Relaxed crystal structures

PdGaF7 (Immm), relaxed in r2SCAN+rVV10:
{"group": "Immm", "cell": {"a": 3.764, "b": 6.12, "c": 9.233}, "sites": [["Pd", "2a", 0, 0, 0], ["Ga", "2d", 0.5, 0, 0.5], ["F", "2c", 0.5, 0.5, 0], ["F", "4j", 0.5, 0, 0.1262], ["F", "8l", 0, 0.2614, 0.1316]]}

PdGaF7 (C2), relaxed in r2SCAN+rVV10:
{"group": "C2", "cell": {"a": 9.343, "b": 4.839, "c": 9.338, "beta": 100.77}, "sites": [["Pd", "4c", 0.0377, 0, 0.3235], ["Ga", "4c", 0.8196, 0.5044, 0.8915], ["F", "2a", 0, 0.3797, 0], ["F", "2b", 0, 0.1807, 0.5], ["F", "4c", 0.077, 0.8389, 0.1458], ["F", "4c", 0.1425, 0.3396, 0.2781], ["F", "4c", 0.2116, 0.8598, 0.4235], ["F", "4c", 0.9361, 0.6865, 0.3573], ["F", "4c", 0.8534, 0.1599, 0.2123], ["F", "4c", 0.7805, 0.6931, 0.0575]]}

PdGaF7 (C2221), relaxed in r2SCAN+rVV10:
{"group": "C222_1", "cell": {"a": 19.071, "b": 4.761, "c": 4.521}, "sites": [["Pd", "4a", 0.8578, 0, 0], ["Ga", "4a", 0.5708, 0, 0], ["F", "4b", 0, 0.3488, 0.25], ["F", "8c", 0.9302, 0.8214, 0.26], ["F", "8c", 0.859, 0.3306, 0.2534], ["F", "8c", 0.7911, 0.8316, 0.2354]]}

GaF3 (P6322), relaxed in r2SCAN+rVV10:
{"group": "P6_322", "cell": {"a": 4.707, "c": 4.445}, "sites": [["Ga", "2c", "1/3", "2/3", 0.25], ["F", "6g", 0.3491, 0, 0]]}

PdGaF7 (P-1), relaxed in r2SCAN+rVV10:
{"group": "P-1", "cell": {"a": 4.841, "b": 5.266, "c": 19.259, "alpha": 105.78, "beta": 90.09, "gamma": 62.57}, "sites": [["Ga", "1a", 0, 0, 0], ["Ga", "1f", 0.5, 0, 0.5], ["Ga", "2i", 0.2495, 0.5013, 0.3915], ["Pd", "2i", 0.004, 0.0014, 0.2844], ["Pd", "2i", 0.2571, 0.4984, 0.1076], ["F", "2i", 0.9531, 0.7583, 0.9145], ["F", "2i", 0.4525, 0.7546, 0.9813], ["F", "2i", 0.9705, 0.7558, 0.0514], ["F", "2i", 0.4514, 0.7359, 0.1252], ["F", "2i", 0.9498, 0.7493, 0.1959], ["F", "2i", 0.4362, 0.7645, 0.2678], ["F", "2i", 0.9731, 0.7436, 0.3397], ["F", "2i", 0.4368, 0.7509, 0.4181], ["F", "2i", 0.94, 0.7496, 0.4748], ["F", "2i", 0.497, 0.7512, 0.555], ["F", "2i", 0.963, 0.7422, 0.6266], ["F", "2i", 0.4631, 0.7434, 0.6935], ["F", "2i", 0.9792, 0.7511, 0.7655], ["F", "2i", 0.479, 0.7494, 0.8424]]}

PdGaF7 (Imma), relaxed in r2SCAN+rVV10:
{"group": "Imma", "cell": {"a": 7.056, "b": 10.488, "c": 6.322}, "sites": [["Ga", "4c", 0.25, 0.25, 0.25], ["Pd", "4b", 0, 0, 0.5], ["F", "4e", 0, 0.25, 0.1547], ["F", "8h", 0, 0.4727, 0.7952], ["F", "16j", 0.1943, 0.3722, 0.4643]]}

PdGaF7 (C2), relaxed in r2SCAN+rVV10:
{"group": "C2", "cell": {"a": 9.333, "b": 4.849, "c": 38.624, "beta": 107.93}, "sites": [["Pd", "4c", 0.1269, -0.0004, 0.831], ["Pd", "4c", 0.1261, 0, 0.9734], ["Pd", "4c", 0.1254, -0.0001, 0.1158], ["Pd", "4c", 0.1254, -0.0031, 0.2577], ["Ga", "4c", 0.1251, 0.5017, 0.3652], ["Ga", "4c", 0.1251, 0.0019, 0.4731], ["Ga", "4c", 0.1246, 0.5017, 0.5808], ["Ga", "4c", 0.1242, 0.0013, 0.6889], ["F", "2a", 0, 0.1766, 0], ["F", "4c", -0.0063, 0.6891, 0.0355], ["F", "4c", -0.0004, 0.1783, 0.0712], ["F", "4c", 0.0056, 0.689, 0.1069], ["F", "4c", -0.0007, 0.1763, 0.1424], ["F", "4c", -0.0072, 0.6885, 0.1778], ["F", "4c", -0.0013, 0.1775, 0.2137], ["F", "4c", 0.0067, 0.6839, 0.2492], ["F", "4c", -0.0031, 0.1565, 0.2854], ["F", "4c", 0.0006, 0.689, 0.3242], ["F", "4c", 0.0003, 0.1866, 0.3528], ["F", "4c", 0.0003, 0.6309, 0.3922], ["F", "4c", -0.0008, 0.1857, 0.4318], ["F", "4c", 0.0012, 0.6859, 0.4604], ["F", "2b", 0, 0.1307, 0.5], ["F", "4c", 0.2495, 0.8472, 0.0189], ["F", "4c", 0.2493, 0.3541, 0.0511], ["F", "4c", 0.25, 0.8541, 0.0913], ["F", "4c", 0.2498, 0.3472, 0.1235], ["F", "4c", 0.2488, 0.8469, 0.1612], ["F", "4c", 0.2487, 0.3541, 0.1935], ["F", "4c", 0.2494, 0.856, 0.2328], ["F", "4c", 0.253, 0.3361, 0.2687], ["F", "4c", 0.254, 0.8353, 0.3021], ["F", "4c", 0.2498, 0.3746, 0.3378], ["F", "4c", 0.2493, 0.8174, 0.378], ["F", "4c", 0.2515, 0.3176, 0.4063], ["F", "4c", 0.2503, 0.8733, 0.4461], ["F", "4c", 0.2489, 0.3182, 0.4857]]}

PdF4 (C2), relaxed in r2SCAN+rVV10:
{"group": "C2", "cell": {"a": 9.601, "b": 4.843, "c": 5.458, "beta": 108.62}, "sites": [["Pd", "4c", 0.1255, 0, 0.8159], ["F", "2a", 0, 0.1743, 0], ["F", "2b", 0, 0.1791, 0.5], ["F", "4c", 0.992, 0.6894, 0.2464], ["F", "4c", 0.2506, 0.845, 0.1354], ["F", "4c", 0.2536, 0.3546, 0.3566]]}

PdGaF7 (C2221), relaxed in r2SCAN+rVV10:
{"group": "C222_1", "cell": {"a": 18.956, "b": 4.692, "c": 4.517}, "sites": [["Pd", "4a", 0.0706, 0, 0], ["Ga", "4a", 0.786, 0, 0], ["F", "4b", 0, 0.8185, 0.25], ["F", "8c", 0.0725, 0.3189, 0.254], ["F", "8c", 0.1434, 0.8358, 0.25], ["F", "8c", 0.2188, 0.3205, 0.2489]]}
